Relaxed structures from a DFT study of interstitial H near the interface of amorphous SiO2 on amorphous InGaZnO4

They can include metastable forms and reference structures, such as a clean host or a free molecule. Learned potentials proposed many of the starting structures, and made any amorphous part.

A periodic cell (Ga20HIn20O150Si35Zn20, charge -1), relaxed in r2SCAN:
246
Lattice="11 0 0 0 11 0 0 0 26.3236" pbc="T T T"
Si 9.314 10.073 0.048
O 6.851 4.518 0.071
O 7.615 9.938 0.111
O 4.683 10.275 0.152
O 9.719 0.546 0.426
O 6.671 1.86 0.366
O 1.567 7.435 0.549
Zn 8.795 2.134 0.638
O 4.597 3.74 0.597
Zn 0.458 5.765 0.607
Ga 6.267 0.116 0.714
O 2.107 2.456 0.75
O 2.025 10.371 0.827
In 5.404 5.789 0.987
O 9.566 5.998 1.067
O 6.694 7.434 1.129
O 10.021 9.019 1.089
In 8.688 7.59 1.928
Ga 0.965 8.746 1.896
Zn 2.995 3.858 1.989
In 1.894 0.981 2.233
O 9.054 3.225 2.195
O 1.081 4.718 2.201
O 6.104 10.773 2.486
O 4.311 5.398 2.712
Zn 4.646 9.383 2.702
O 2.736 8.46 2.844
Ga 10.699 3.607 2.885
O 10.976 7.502 3.084
O 6.031 2.841 3.159
O 0.758 10.253 3.156
O 3.533 10.928 3.31
O 0.456 2.014 3.353
O 3.161 2.531 3.451
Zn 7.892 2.507 3.536
O 8.213 8.593 3.663
Ga 5.594 4.507 3.796
Zn 3.687 7.001 3.772
O 7.053 5.629 3.879
Zn 0.82 5.922 3.902
Zn 7.441 10.317 3.893
In 5.062 1.203 4.002
O 5.177 8.212 4.237
Ga 2.272 9.847 4.18
O 8.6 0.839 4.271
O 10.387 4.549 4.503
In 10.685 0.607 4.708
Zn 6.866 7.42 4.842
In 9.989 8.178 4.824
O 2.437 6.136 4.939
Ga 2.619 2.22 5.198
O 6.163 10.883 5.271
O 1.827 0.562 5.403
In 8.428 4.984 5.399
O 4.82 4.607 5.457
O 7.349 3.171 5.559
O 2.748 8.995 5.709
O 8.575 7.002 5.82
O 10.748 9.802 5.755
O 4.331 1.914 5.92
Zn 5.073 9.304 5.977
O 0.217 6.975 6.136
O 10.161 1.899 6.317
O 1.918 3.572 6.281
Zn 10.924 3.692 6.348
Ga 3.21 4.997 6.297
In 7.987 1.276 6.398
Ga 1.925 7.536 6.523
Ga 5.691 3.529 6.747
O 6.261 7.961 6.954
O 9.493 4.792 7.282
O 8.328 10.44 7.276
In 2.127 10.487 7.271
O 3.062 6.406 7.443
O 6.231 1.867 7.634
O 6.676 4.932 7.636
Ga 10.131 6.588 7.62
Zn 10.178 9.795 7.637
O 4.331 10.171 7.586
Ga 4.618 0.989 7.682
Ga 7.61 8.847 7.834
O 4.065 3.925 7.886
O 2.858 1.29 8.222
O 1.603 8.608 8.156
Zn 10.444 1.661 8.332
O 9.295 8.109 8.288
O 0.436 0.027 8.393
Ga 2.452 3.057 8.449
Zn 5.775 6.635 8.395
O 8.565 2.211 8.496
Ga 8.043 4.053 8.599
O 0.617 3.246 8.745
O 0.462 6.066 8.832
In 2.364 6.955 9.415
Ga 6.931 1.491 9.528
O 4.426 7.663 9.477
O 6.985 9.243 9.539
O 5.17 0.737 9.705
Zn 4.901 4.101 9.836
Ga 10.849 4.597 9.799
In 4.888 9.629 9.761
O 6.7 3.362 9.904
O 9.01 4.944 9.921
Zn 1.019 9.67 9.972
O 3.194 3.081 10.229
O 6.445 6.291 10.401
O 3.647 5.567 10.566
O 2.941 10.15 10.637
O 10.341 10.396 10.643
In 3.208 1.157 10.912
In 8.572 9.356 10.888
O 7.846 0.818 11.012
O 1.467 8.029 11.047
Ga 8.073 5.991 11.217
O 9.931 2.73 11.334
Ga 4.897 6.781 11.313
O 0.689 5.033 11.372
O 9.232 7.378 11.462
Ga 10.572 0.987 11.6
Zn 2.535 4.3 11.587
O 1.306 1.629 11.823
In 7.878 2.905 11.781
O 4.859 8.566 12.014
O 5.78 2.626 12.291
In 0.2 6.994 12.388
O 7.623 4.838 12.578
In 2.787 8.985 12.64
Zn 10.932 3.841 12.732
O 7.641 9.365 12.75
O 3.696 1.167 12.97
Zn 7.968 0.303 13.144
O 4.637 5.872 13.096
O 10.002 0.156 13.187
O 2.25 7.025 13.393
O 1.424 10.317 13.425
O 6.022 0.187 13.521
Si 5.199 1.607 13.462
O 2.498 4.34 13.472
Ga 5.839 9.27 13.521
O 10.283 5.534 13.634
O 10.604 8.524 13.736
O 8.247 2.156 13.803
In 1.775 1.454 13.913
In 5.973 4.295 13.866
Si 3.157 5.764 13.894
O 10.906 2.611 14.195
Zn 8.674 8.399 14.158
Si 10.877 10.106 14.156
O 4.129 9.343 14.472
O 5.252 2.555 14.746
O 6.703 8.038 14.69
Si 9.422 2.512 14.871
Si 9.738 5.433 15.148
O 9.376 9.929 15.291
O 9.04 4.003 15.424
O 8.67 6.659 15.448
H 0.448 10.822 15.351
O 6.318 5.421 15.488
O 3.414 5.833 15.501
Si 7.016 6.806 15.71
O 2.312 2.002 15.757
Si 4.123 9.774 16.047
O 9.442 1.464 16.099
O 10.992 5.581 16.144
O 5.381 10.763 16.275
O 2.784 10.534 16.539
Si 9.238 10.924 16.562
Si 2.538 1.085 17.029
O 4.426 3.878 16.989
Si 3.569 5.228 16.991
O 4.347 8.52 17.029
O 6.713 7.302 17.228
O 7.776 10.727 17.172
Si 6.327 0.315 17.456
O 6.306 1.931 17.464
O 2.087 4.946 17.612
Si 0.531 5.369 17.631
O 10.244 10.6 17.793
Si 4.941 2.684 17.909
Si 5.265 7.54 17.919
O 3.791 1.553 17.955
O 4.368 6.206 18.019
O 1.303 1.169 18.066
O 0.384 6.822 18.348
O 10.637 4.291 18.457
Si 0.019 0.59 18.805
O 5.905 10.777 18.928
O 10.05 1.824 19.248
O 5.267 3.238 19.402
O 5.61 8.176 19.38
Si 10.346 3.334 19.729
Si 0.898 7.216 19.808
O 2.373 7.901 19.753
Si 5.539 9.673 20.021
O 0.473 10.805 20.14
O 3.047 4.148 20.469
O 10.891 8.267 20.516
O 4.003 9.857 20.509
O 9.098 3.889 20.632
O 0.643 3.299 20.705
Si 4.625 3.925 20.683
O 0.993 5.878 20.703
O 5.258 5.398 20.936
Si 3.07 8.654 21.015
Si 1.637 4.475 21.155
Si 0.411 9.635 21.23
O 6.445 9.825 21.349
O 3.879 7.553 21.888
O 1.873 9.323 21.873
O 4.874 3.026 22.008
Si 8.758 3.906 22.213
Si 4.937 6.374 22.177
O 10.47 10.056 22.448
O 7.46 2.996 22.527
O 6.355 7.008 22.575
O 1.839 4.603 22.752
O 8.472 5.418 22.779
O 8.79 8.074 22.828
Si 6.496 10.379 22.88
O 5.862 0.864 22.979
Si 6.004 2.462 23.011
O 10.075 3.415 23.019
Si 7.822 6.842 23.193
O 8.065 10.598 23.233
O 4.32 5.456 23.389
Si 9.266 9.543 23.359
Si 2.86 4.972 23.937
O 5.817 9.384 23.937
O 5.718 2.978 24.525
Si 10.501 3.415 24.587
O 0.665 2.318 24.835
O 2.916 3.617 24.832
O 2.325 6.278 24.756
O 7.637 6.839 24.82
O 9.725 9.494 24.903
O 2.813 9.025 25.102
O 2.911 0.853 25.151
O 10.85 4.901 25.193
O 9.071 3.148 25.349
Si 2.171 2.301 25.459
In 6.193 8.379 25.638
In 8.684 5.23 25.744
Si 2.749 7.512 25.725
Si 3.105 10.414 25.933
Si 5.897 3.204 26.115
O 4.31 7.219 26.185

A periodic cell (Ga20HIn20O150Si35Zn20, charge -1), relaxed in r2SCAN:
246
Lattice="11 0 0 0 11 0 0 0 26.3236" pbc="T T T"
O 4.801 10.303 0.014
Si 9.327 10.072 0.131
O 7.636 9.964 0.186
O 6.761 1.891 0.393
O 9.777 0.544 0.457
O 1.553 7.484 0.512
Zn 8.868 2.15 0.635
O 4.689 3.732 0.588
Zn 0.457 5.78 0.62
Ga 6.305 0.162 0.739
O 2.2 2.516 0.753
O 2.161 10.462 0.809
In 5.413 5.787 0.911
O 9.543 6.023 0.985
O 6.645 7.461 1.137
O 10.002 9.023 1.197
In 8.625 7.554 1.912
Ga 0.925 8.683 1.935
Zn 3.001 3.885 2.017
In 1.924 1 2.212
O 9.04 3.232 2.211
O 1.061 4.724 2.215
O 6.073 10.766 2.492
O 4.318 5.391 2.668
Zn 4.647 9.355 2.734
O 2.728 8.438 2.831
Ga 10.692 3.596 2.885
O 10.963 7.445 3.093
O 0.758 10.226 3.128
O 6.01 2.817 3.155
O 0.44 1.984 3.308
O 3.537 10.911 3.333
O 3.142 2.521 3.457
Zn 7.87 2.469 3.512
O 8.165 8.527 3.682
Ga 5.571 4.489 3.778
Zn 3.675 6.973 3.751
O 7.033 5.604 3.909
Zn 7.416 10.267 3.883
In 5.056 1.186 4.023
Zn 0.788 5.883 3.962
O 8.572 0.797 4.243
Ga 2.264 9.832 4.158
O 5.156 8.184 4.266
O 10.367 4.494 4.523
In 10.658 0.588 4.667
In 9.961 8.157 4.799
O 2.441 6.103 4.927
Zn 6.844 7.373 4.9
Ga 2.584 2.192 5.196
O 6.163 10.85 5.281
O 1.775 0.537 5.386
O 4.787 4.556 5.44
In 8.399 4.905 5.4
O 7.303 3.105 5.558
O 2.686 8.978 5.694
O 8.604 6.926 5.846
O 10.624 9.807 5.759
O 4.29 1.875 5.923
Zn 5.043 9.28 5.992
O 0.209 6.953 6.074
O 10.129 1.829 6.319
O 1.884 3.548 6.27
Ga 3.185 4.964 6.291
In 7.951 1.213 6.382
Zn 10.888 3.623 6.371
Ga 1.906 7.505 6.506
Ga 5.642 3.47 6.735
O 6.237 7.914 6.955
O 9.461 4.738 7.284
In 2.027 10.455 7.253
O 3.047 6.382 7.432
O 8.211 10.45 7.431
Ga 10.024 6.583 7.5
O 6.16 1.792 7.617
O 6.621 4.875 7.627
Zn 10.077 9.775 7.644
O 4.254 10.118 7.582
Ga 4.528 0.935 7.691
O 4.021 3.891 7.887
Ga 7.536 8.806 7.915
O 1.552 8.584 8.131
O 2.756 1.255 8.168
O 9.236 8.081 8.265
Zn 10.373 1.619 8.37
Ga 2.409 3.02 8.444
Zn 5.668 6.588 8.373
O 0.347 10.968 8.448
O 8.506 2.187 8.46
Ga 7.962 3.996 8.615
O 0.563 3.225 8.718
O 0.384 6.106 8.747
Ga 6.836 1.43 9.432
In 2.28 6.959 9.387
O 4.342 7.627 9.48
O 6.86 9.096 9.614
O 5.035 0.694 9.685
Ga 10.773 4.64 9.654
In 4.778 9.591 9.793
O 6.627 3.268 9.912
Zn 4.854 4.103 9.851
O 8.939 4.927 9.898
Zn 0.911 9.685 10.004
O 3.149 3.022 10.223
O 6.245 6.07 10.38
O 3.463 5.548 10.551
O 2.838 10.12 10.735
O 10.282 10.381 10.81
O 7.654 0.658 10.889
In 3.141 1.125 10.984
O 1.367 8.024 11.041
In 8.371 9.562 10.99
Ga 7.904 5.855 11.196
O 0.549 4.957 11.292
Ga 4.755 6.715 11.312
O 9.732 2.566 11.364
Zn 2.357 4.245 11.505
O 8.892 7.368 11.564
Ga 10.537 0.948 11.81
In 7.704 2.634 11.834
O 1.257 1.614 11.901
O 4.745 8.498 12.019
O 5.656 2.492 12.333
In 0.131 6.923 12.286
O 7.528 4.634 12.523
Zn 10.495 3.907 12.61
In 2.671 8.958 12.728
O 7.58 9.391 12.925
O 4.556 5.711 13.036
O 3.557 1.103 13.064
O 9.867 0.046 13.347
O 2.178 6.869 13.327
O 2.472 4.155 13.427
O 10.03 5.617 13.447
Si 5.072 1.515 13.527
Ga 5.736 9.149 13.543
O 5.892 0.105 13.596
Zn 8.522 7.756 13.586
O 10.415 8.414 13.618
Zn 7.868 0.17 13.735
O 1.334 10.214 13.731
In 5.942 4.204 13.902
Si 3.101 5.628 13.853
In 1.841 2.051 13.958
O 8.143 2.081 14.001
O 10.763 2.567 13.99
Si 10.795 9.905 14.094
O 6.45 7.688 14.438
O 4.022 9.251 14.487
O 5.08 2.502 14.782
Si 9.422 2.558 14.927
H 0.349 4.69 15.039
Si 9.99 5.393 15.136
O 8.567 6.56 15.169
O 3.401 5.699 15.438
O 9.08 4.04 15.452
O 6.277 5.232 15.578
Si 6.981 6.653 15.586
O 10.312 10.043 15.658
O 2.054 1.989 15.94
Si 4.036 9.71 16.056
O 9.711 1.57 16.178
O 5.343 10.647 16.239
O 7.86 10.82 16.447
O 10.56 6.199 16.46
O 2.718 10.505 16.527
Si 9.475 0.036 16.617
Si 3.481 5.195 16.979
Si 2.441 1.005 17.122
O 4.22 3.775 17.069
O 6.674 7.311 17.053
O 4.263 8.477 17.057
Si 6.47 0.245 17.208
O 6.259 1.845 17.357
O 1.941 5.131 17.507
Si 0.432 5.717 17.697
Si 5.273 7.49 17.841
Si 4.899 2.583 17.893
O 3.761 1.435 17.988
O 4.377 6.149 17.955
O 1.256 0.943 18.224
O 9.899 10.798 18.154
O 0.556 7.114 18.504
O 10.579 4.626 18.565
O 6.441 10.586 18.695
Si 10.901 0.723 19.037
O 10.083 2.099 19.299
O 5.725 8.111 19.291
O 5.346 3.164 19.358
O 2.635 8.184 19.729
Si 10.337 3.611 19.781
Si 1.218 7.42 19.904
Si 5.89 9.63 19.868
O 0.252 0.02 20.448
O 3.108 3.932 20.427
O 4.397 10.032 20.38
Si 4.7 3.882 20.632
O 0.636 3.545 20.731
O 9.105 4.12 20.738
O 1.473 6.048 20.7
O 5.166 5.427 20.845
O 0.242 8.388 20.753
Si 3.38 8.929 20.96
Si 1.806 4.544 21.134
O 6.787 9.771 21.21
Si 0.653 9.805 21.421
O 4.104 7.761 21.849
O 2.238 9.736 21.786
O 5.029 3.054 21.985
Si 5.025 6.45 22.088
Si 8.854 3.972 22.323
O 6.534 6.925 22.39
O 7.577 3.038 22.607
O 1.987 4.62 22.732
Si 6.771 10.36 22.741
O 6.083 0.829 22.809
O 10.856 9.945 22.802
O 8.943 8.067 22.852
Si 6.125 2.425 22.982
O 10.191 3.425 23.041
O 8.591 5.424 23.077
O 8.338 10.621 23.11
Si 7.89 6.908 23.227
O 4.41 5.593 23.354
Si 9.456 9.51 23.436
O 6.107 9.354 23.799
Si 2.963 5.069 23.919
O 5.752 2.834 24.511
Si 10.616 3.442 24.61
O 2.369 6.375 24.695
O 0.796 2.366 24.84
O 7.594 6.96 24.831
O 3.022 3.737 24.856
O 9.7 9.416 25.02
O 3.044 0.95 25.129
O 2.85 9.1 25.077
O 10.944 4.939 25.189
O 9.189 3.166 25.369
Si 2.3 2.391 25.46
In 8.726 5.273 25.608
In 6.188 8.47 25.629
Si 2.757 7.586 25.704
Si 3.192 10.493 25.889
Si 5.97 3.198 26.074
O 6.886 4.554 26.242
O 4.309 7.278 26.183

A periodic cell (Ga20HIn20O150Si35Zn20, charge -1), relaxed in r2SCAN:
246
Lattice="11 0 0 0 11 0 0 0 26.3236" pbc="T T T"
O 6.859 4.576 0.029
Si 9.298 10.12 0.104
O 7.604 10.003 0.179
O 4.697 10.321 0.153
O 9.723 0.596 0.449
O 6.674 1.923 0.359
O 4.611 3.801 0.572
Zn 0.456 5.802 0.637
O 1.551 7.486 0.565
Ga 6.255 0.193 0.745
Zn 8.796 2.19 0.658
O 2.134 2.531 0.772
O 2.031 10.451 0.849
In 5.415 5.827 0.997
O 9.561 6.046 1.07
O 6.714 7.462 1.162
O 10.001 9.076 1.16
Ga 0.906 8.786 1.938
Zn 2.985 3.918 2.02
In 8.69 7.613 1.995
O 9.026 3.261 2.234
In 1.852 1.043 2.253
O 1.047 4.768 2.254
O 6.06 10.858 2.514
O 4.294 5.439 2.721
Zn 4.588 9.458 2.702
Ga 10.661 3.659 2.937
O 2.642 8.512 2.873
O 10.89 7.549 3.139
O 5.996 2.911 3.194
O 0.702 10.316 3.185
O 3.476 10.975 3.345
O 0.436 2.073 3.414
O 3.136 2.579 3.477
Zn 7.854 2.552 3.57
O 8.159 8.621 3.734
Ga 5.558 4.57 3.846
Zn 3.62 7.048 3.759
Zn 7.376 10.357 3.942
In 5.008 1.269 4.02
O 7.022 5.694 3.955
Zn 0.753 5.976 3.954
O 5.108 8.263 4.19
Ga 2.21 9.898 4.22
O 8.555 0.876 4.302
O 10.319 4.606 4.551
In 10.64 0.646 4.756
Zn 6.79 7.471 4.873
In 9.935 8.256 4.895
O 2.39 6.193 4.956
Ga 2.565 2.269 5.218
O 6.066 10.923 5.283
O 1.791 0.607 5.445
O 4.779 4.686 5.51
In 8.367 5.04 5.484
O 7.294 3.218 5.593
O 2.7 9.021 5.739
O 10.785 9.839 5.832
Zn 4.931 9.35 5.94
O 4.283 1.998 5.955
O 8.551 7.069 5.956
O 0.151 7.01 6.176
O 1.867 3.625 6.284
Ga 3.139 5.047 6.304
In 7.935 1.325 6.431
O 10.106 1.952 6.353
Zn 10.879 3.747 6.383
Ga 1.847 7.587 6.578
Ga 5.625 3.562 6.785
O 6.143 7.958 6.853
O 8.308 10.38 7.044
In 2.039 10.533 7.321
O 9.438 4.823 7.351
O 2.899 6.387 7.506
Ga 10.015 6.655 7.635
O 4.24 10.235 7.568
Ga 4.548 1.045 7.701
O 6.179 1.901 7.662
O 6.647 4.95 7.68
Ga 7.496 8.88 7.688
Zn 10.087 9.863 7.716
O 4.024 3.975 7.957
O 1.526 8.647 8.191
O 2.782 1.361 8.258
O 0.35 0.1 8.446
Zn 10.4 1.75 8.373
Zn 5.739 6.631 8.364
O 9.134 8.141 8.414
O 8.491 2.198 8.533
Ga 2.411 3.135 8.516
O 0.571 3.346 8.739
Ga 7.984 4.036 8.666
O 0.329 6.224 8.917
O 4.396 7.651 9.398
O 6.863 9.373 9.352
In 2.318 6.994 9.489
Ga 6.829 1.517 9.591
O 5.072 0.79 9.698
In 4.79 9.668 9.715
Ga 10.838 4.696 9.808
Zn 4.812 4.113 9.931
O 6.622 3.391 9.987
O 8.982 4.849 10.012
Zn 0.891 9.688 10.001
O 3.086 3.113 10.326
O 6.516 6.495 10.416
O 2.798 10.121 10.448
O 10.063 10.149 10.503
In 8.44 8.885 10.631
O 3.685 5.621 10.727
In 3.024 1.119 10.796
O 7.786 0.827 11.041
O 1.391 8.052 11.139
Ga 7.945 5.76 11.31
Ga 4.909 6.974 11.261
O 9.857 2.557 11.389
O 0.78 5.001 11.357
Ga 10.265 0.729 11.5
O 1.09 0.947 11.685
O 9.147 7.111 11.684
O 4.697 8.85 11.799
Zn 2.634 4.301 11.875
In 7.803 2.768 11.952
O 5.669 2.383 12.37
In 0.298 6.807 12.452
O 7.442 9.097 12.463
Zn 0 3.594 12.646
In 2.701 9.124 12.628
O 7.38 4.67 12.656
O 3.568 0.804 12.864
H 1.782 3.164 12.906
Zn 7.779 0.036 12.981
O 9.782 10.813 13.129
O 4.937 6.84 13.204
Si 5.057 1.277 13.446
O 2.307 7.035 13.413
O 3.702 4.657 13.487
Ga 5.707 8.955 13.462
O 5.925 10.899 13.508
O 10.367 5.279 13.605
Zn 8.532 7.888 13.569
O 10.438 8.275 13.724
In 1.659 1.37 13.786
O 1.268 10.175 13.846
O 8.112 1.887 13.927
In 5.684 3.962 14.001
Si 3.609 6.216 13.967
O 10.744 2.324 14.12
Si 10.692 9.829 14.072
O 4.045 9.174 14.515
O 6.843 8.028 14.7
O 4.998 2.16 14.779
Si 9.333 2.342 14.902
Si 9.761 5.257 15.102
O 6.261 5.362 15.327
O 8.68 6.474 15.286
O 9.015 3.865 15.392
O 3.575 6.141 15.602
Si 7.059 6.689 15.616
O 10.142 10.014 15.59
O 2.094 1.767 15.709
O 10.984 5.492 16.122
Si 4.108 9.651 16.08
O 5.321 10.697 16.242
O 9.508 1.477 16.256
O 2.765 10.373 16.619
Si 9.374 10.93 16.677
O 7.796 10.635 16.75
O 4.431 3.88 16.86
Si 2.463 0.944 17.006
Si 3.662 5.298 16.99
O 4.483 8.446 17.083
O 6.813 7.118 17.166
Si 6.4 0.244 17.288
O 6.288 1.866 17.353
O 2.153 5.024 17.547
Si 0.583 5.411 17.599
O 3.731 1.544 17.839
Si 4.911 2.636 17.778
Si 5.425 7.453 17.931
O 1.265 1.004 18.1
O 4.503 6.133 18.11
O 10.02 10.653 18.131
O 0.431 6.886 18.273
O 10.717 4.368 18.492
O 6.185 10.696 18.809
Si 10.985 0.64 18.972
O 10.095 1.947 19.338
O 5.222 3.202 19.281
O 5.856 8.12 19.355
O 2.46 7.967 19.608
Si 0.984 7.298 19.719
Si 10.406 3.455 19.785
Si 5.744 9.643 19.933
O 4.181 9.835 20.331
O 0.451 10.951 20.352
O 3.121 4.207 20.486
O 0.016 8.358 20.467
Si 4.693 3.893 20.615
O 1.103 5.971 20.631
O 0.707 3.402 20.747
O 9.166 4.037 20.683
O 5.398 5.329 20.905
Si 3.213 8.671 20.864
Si 1.715 4.579 21.151
Si 0.547 9.66 21.292
O 6.565 9.854 21.307
O 3.985 7.524 21.714
O 2.07 9.365 21.773
O 4.951 2.969 21.926
Si 5.021 6.352 22.096
Si 8.812 3.962 22.26
O 7.516 3.037 22.52
O 6.422 7.011 22.516
O 10.709 9.906 22.63
O 1.867 4.736 22.748
Si 6.646 10.398 22.842
O 8.516 5.436 22.92
O 8.856 8.075 22.851
O 5.993 0.871 22.985
Si 6.065 2.473 22.984
O 10.124 3.439 23.049
O 8.233 10.629 23.129
Si 7.845 6.884 23.225
O 4.364 5.493 23.335
Si 9.368 9.524 23.401
Si 2.908 5.046 23.929
O 6 9.396 23.913
O 5.733 3.008 24.487
Si 10.534 3.463 24.62
O 2.938 3.678 24.811
O 2.398 6.341 24.775
O 7.617 6.914 24.843
O 0.694 2.366 24.875
O 9.685 9.49 24.979
O 2.816 9.088 25.133
O 2.946 0.923 25.175
O 10.883 4.954 25.213
O 9.102 3.204 25.378
Si 2.206 2.372 25.478
In 8.697 5.296 25.726
In 6.214 8.445 25.68
Si 2.759 7.577 25.765
Si 3.11 10.481 25.957
Si 5.907 3.261 26.079
O 4.317 7.306 26.252

A periodic cell (Ga20HIn20O150Si35Zn20, charge -1), relaxed in r2SCAN:
246
Lattice="11 0 0 0 11 0 0 0 26.3236" pbc="T T T"
Si 9.334 10.068 0.079
O 4.774 10.29 0.051
O 7.639 9.951 0.155
O 9.767 0.539 0.438
O 6.737 1.884 0.454
O 1.546 7.483 0.527
O 4.649 3.734 0.632
Zn 0.438 5.789 0.603
Ga 6.307 0.138 0.737
Zn 8.851 2.133 0.671
O 2.179 2.507 0.758
O 2.125 10.435 0.824
In 5.403 5.794 0.927
O 9.524 6.034 0.986
O 6.615 7.484 1.175
O 10.009 9.026 1.156
In 8.616 7.585 1.891
Ga 0.93 8.72 1.908
Zn 3.004 3.887 2.003
In 1.915 1.005 2.216
O 9.044 3.244 2.227
O 1.065 4.741 2.21
O 6.078 10.765 2.499
O 4.317 5.415 2.692
Zn 4.647 9.365 2.723
O 2.737 8.457 2.838
Ga 10.699 3.619 2.887
O 10.977 7.478 3.087
O 0.752 10.242 3.144
O 6.01 2.843 3.182
O 0.446 2.009 3.32
O 3.534 10.929 3.334
O 3.144 2.54 3.462
Zn 7.867 2.499 3.524
O 8.176 8.555 3.674
Ga 5.572 4.517 3.793
Zn 3.684 6.995 3.763
O 7.035 5.633 3.92
Zn 0.814 5.915 3.926
Zn 7.423 10.294 3.888
In 5.05 1.204 4.024
Ga 2.267 9.84 4.157
O 8.572 0.829 4.257
O 5.157 8.216 4.285
O 10.383 4.533 4.523
In 10.66 0.618 4.675
In 9.974 8.188 4.785
O 2.438 6.137 4.943
Zn 6.853 7.409 4.892
Ga 2.581 2.218 5.197
O 6.174 10.886 5.293
O 1.771 0.567 5.4
In 8.418 4.949 5.392
O 4.789 4.59 5.457
O 7.315 3.155 5.579
O 2.675 9.013 5.711
O 8.61 6.969 5.85
O 10.591 9.843 5.768
O 4.282 1.895 5.929
Zn 5.051 9.315 5.997
O 0.21 7.007 6.092
O 10.134 1.873 6.321
O 1.891 3.574 6.287
Ga 3.185 4.996 6.299
In 7.953 1.252 6.384
Zn 10.894 3.667 6.362
Ga 1.907 7.537 6.524
Ga 5.659 3.522 6.749
O 6.243 7.954 6.967
O 9.47 4.786 7.291
In 2.029 10.497 7.263
O 3.043 6.409 7.449
Ga 10.025 6.635 7.505
O 8.2 10.512 7.481
O 6.162 1.843 7.62
O 6.626 4.93 7.647
O 4.261 10.157 7.587
Ga 4.532 0.976 7.686
Zn 10.069 9.826 7.651
O 4.03 3.924 7.902
Ga 7.538 8.849 7.919
O 2.765 1.286 8.204
O 1.574 8.628 8.167
O 9.237 8.127 8.283
Zn 10.382 1.669 8.361
Ga 2.415 3.059 8.45
Zn 5.687 6.626 8.389
O 0.346 0.01 8.456
O 8.515 2.242 8.457
Ga 7.982 4.05 8.612
O 0.573 3.27 8.734
O 0.391 6.164 8.759
Ga 6.844 1.49 9.425
In 2.301 6.985 9.406
O 4.361 7.656 9.492
O 6.865 9.117 9.626
O 5.053 0.733 9.688
Ga 10.793 4.694 9.659
In 4.781 9.628 9.783
O 6.645 3.325 9.919
Zn 4.861 4.131 9.86
O 8.959 4.957 9.915
Zn 0.939 9.683 9.995
O 3.147 3.068 10.239
O 6.278 6.125 10.414
O 3.496 5.583 10.575
O 2.846 10.149 10.731
O 10.317 10.378 10.826
O 7.689 0.722 10.864
In 3.142 1.156 10.96
In 8.377 9.65 10.953
O 1.402 8.036 11.082
Ga 7.932 5.889 11.211
O 0.567 5.006 11.302
Ga 4.781 6.755 11.335
O 9.771 2.575 11.379
Zn 2.388 4.295 11.539
O 8.948 7.365 11.634
Ga 10.568 0.949 11.797
In 7.746 2.687 11.834
O 1.27 1.647 11.927
O 4.767 8.548 12.022
O 5.704 2.541 12.317
In 0.168 6.944 12.348
Zn 10.586 3.877 12.591
O 7.599 4.684 12.564
In 2.698 8.971 12.744
O 7.596 9.52 12.881
O 3.603 1.147 13.029
O 4.573 5.744 13.065
O 9.916 0.113 13.37
O 2.21 6.896 13.39
Si 5.105 1.575 13.51
O 2.457 4.197 13.46
Zn 8.522 7.921 13.547
Ga 5.748 9.243 13.529
O 5.926 0.173 13.637
O 10.229 5.544 13.572
O 10.43 8.461 13.637
O 1.371 10.246 13.728
Zn 7.907 0.253 13.8
In 5.971 4.259 13.907
Si 3.128 5.646 13.915
In 1.887 2.049 13.971
O 8.218 2.166 14.001
O 10.856 2.718 14.111
Si 10.834 9.954 14.108
O 6.549 7.759 14.349
O 4.055 9.252 14.499
O 5.115 2.566 14.758
Si 9.472 2.635 14.968
Si 9.791 5.556 15.144
O 8.624 6.728 15.247
O 9.1 4.127 15.477
O 6.38 5.329 15.544
O 3.468 5.638 15.488
Si 6.991 6.777 15.571
O 10.356 10.098 15.664
O 2.179 1.942 15.919
O 0.001 5.942 16.076
Si 4.045 9.676 16.087
O 9.687 1.612 16.193
O 5.359 10.607 16.256
O 7.876 10.805 16.395
Si 9.482 0.067 16.617
O 2.724 10.456 16.561
H 0.476 3.834 16.891
Si 3.641 5.126 17.041
O 6.731 7.48 16.998
Si 2.461 0.97 17.137
O 4.429 3.725 17.057
O 4.274 8.429 17.069
Si 6.499 0.189 17.219
O 6.303 1.781 17.401
Si 0.543 5.212 17.504
O 2.217 5.05 17.741
Si 5.344 7.496 17.846
Si 4.943 2.51 17.946
O 4.627 6.076 17.928
O 3.775 1.391 18.009
O 9.871 10.818 18.148
O 1.232 0.947 18.186
O 0.59 6.804 18.222
O 10.394 4.737 18.689
O 6.477 10.515 18.694
Si 10.884 0.744 19.028
O 10.057 2.104 19.298
O 5.797 8.059 19.306
O 5.312 3.033 19.446
O 2.613 8.046 19.518
Si 1.163 7.272 19.601
Si 10.242 3.628 19.807
Si 5.867 9.588 19.867
O 4.329 9.924 20.261
O 0.23 0.001 20.414
O 0.175 8.343 20.361
O 3.056 3.875 20.503
O 1.436 6.051 20.644
Si 4.644 3.785 20.691
O 0.554 3.555 20.752
O 8.987 4.024 20.799
Si 3.307 8.778 20.779
O 5.173 5.313 20.857
Si 1.734 4.557 21.118
Si 0.58 9.651 21.22
O 6.704 9.769 21.233
O 2.153 9.543 21.619
O 4.056 7.659 21.713
O 4.958 2.979 22.064
Si 4.975 6.379 22.05
Si 8.783 3.898 22.379
O 6.468 6.873 22.403
O 10.796 9.72 22.623
O 7.517 2.966 22.706
O 1.889 4.66 22.732
Si 6.73 10.318 22.77
O 6.032 0.773 22.91
O 8.867 7.979 22.876
Si 6.06 2.37 23.06
O 10.139 3.373 23.079
O 8.509 5.349 23.15
O 8.312 10.554 23.092
O 4.342 5.566 23.337
Si 7.808 6.837 23.257
Si 9.429 9.428 23.379
O 6.072 9.294 23.813
Si 2.895 5.055 23.904
O 5.685 2.794 24.586
Si 10.582 3.411 24.635
O 2.337 6.353 24.724
O 2.972 3.717 24.842
O 0.756 2.329 24.867
O 7.519 6.912 24.865
O 9.733 9.43 24.966
O 2.838 9.085 25.089
O 3.016 0.929 25.151
O 10.918 4.91 25.207
O 9.16 3.15 25.411
Si 2.268 2.373 25.462
In 8.696 5.246 25.624
In 6.156 8.447 25.642
Si 2.741 7.57 25.71
Si 3.168 10.474 25.906
Si 5.933 3.181 26.132
O 4.292 7.264 26.194
O 6.858 4.532 26.297
